Relaxed crystal structures

DyHg2Sn (P4/mmm), relaxed in r2SCAN:
{"group": "P4/mmm", "cell": {"a": 4.462, "c": 4.784}, "sites": [["Dy", "1a", 0, 0, 0], ["Hg", "2e", 0, 0.5, 0.5], ["Sn", "1c", 0.5, 0.5, 0]]}

Ho3Ni2Sn3 (Cmcm), relaxed in r2SCAN:
{"group": "Cmcm", "cell": {"a": 4.397, "b": 10.659, "c": 14.778}, "sites": [["Ho", "4c", 0, 0.1432, 0.25], ["Ho", "8f", 0, 0.4209, 0.1103], ["Ni", "8f", 0, 0.2962, 0.606], ["Sn", "4c", 0, 0.8464, 0.25], ["Sn", "8f", 0, 0.1327, 0.0371]]}
